Relaxed crystal structures

KSe (P63/mmc), relaxed in r2SCAN+rVV10:
{"group": "P6_3/mmc", "cell": {"a": 5.223, "c": 11.163}, "sites": [["K", "2a", 0, 0, 0], ["K", "2c", "1/3", "2/3", 0.25], ["Se", "4f", "1/3", "2/3", 0.6413]]}

KSe (Immm), relaxed in r2SCAN+rVV10:
{"group": "Immm", "cell": {"a": 4.961, "b": 8.971, "c": 6.421}, "sites": [["K", "4g", 0, 0.2933, 0], ["Se", "4i", 0, 0, 0.3124]]}

TiSe3 (P21/m), relaxed in r2SCAN+rVV10:
{"group": "P2_1/m", "cell": {"a": 5.328, "b": 3.551, "c": 9.28, "beta": 97.82}, "sites": [["Ti", "2e", 0.2857, 0.25, 0.6557], ["Se", "2e", 0.7629, 0.25, 0.5496], ["Se", "2e", 0.4535, 0.25, 0.1797], ["Se", "2e", 0.8867, 0.25, 0.1723]]}

TiSe3 (Pmmn), relaxed in r2SCAN+rVV10:
{"group": "Pmmn", "origin": 2, "cell": {"a": 5.331, "b": 3.551, "c": 9.282}, "sites": [["Ti", "2b", 0.25, 0.75, 0.6541], ["Se", "2a", 0.25, 0.25, 0.4507], ["Se", "4f", 0.4675, 0.25, 0.8208]]}

TiSe3 (Cmcm), relaxed in r2SCAN+rVV10:
{"group": "Cmcm", "cell": {"a": 3.547, "b": 19.369, "c": 5.334}, "sites": [["Ti", "4c", 0, 0.3238, 0.25], ["Se", "4c", 0, 0.7264, 0.25], ["Se", "8f", 0, 0.9038, 0.4674]]}

TiSe2 (P-3m1), relaxed in r2SCAN:
{"group": "P-3m1", "cell": {"a": 3.562, "c": 6.311}, "sites": [["Ti", "1a", 0, 0, 0], ["Se", "2d", "1/3", "2/3", 0.2403]]}

KSe (Cmce), relaxed in r2SCAN+rVV10:
{"group": "Cmce", "cell": {"a": 8.843, "b": 9.303, "c": 6.37}, "sites": [["K", "8e", 0.25, 0.3554, 0.25], ["Se", "8f", 0, 0.0959, 0.1291]]}

TiSe3 (Pmmn), relaxed in r2SCAN:
{"group": "Pmmn", "origin": 2, "cell": {"a": 5.381, "b": 3.567, "c": 9.541}, "sites": [["Ti", "2b", 0.25, 0.75, 0.6499], ["Se", "2a", 0.25, 0.25, 0.4524], ["Se", "4f", 0.4651, 0.25, 0.8126]]}
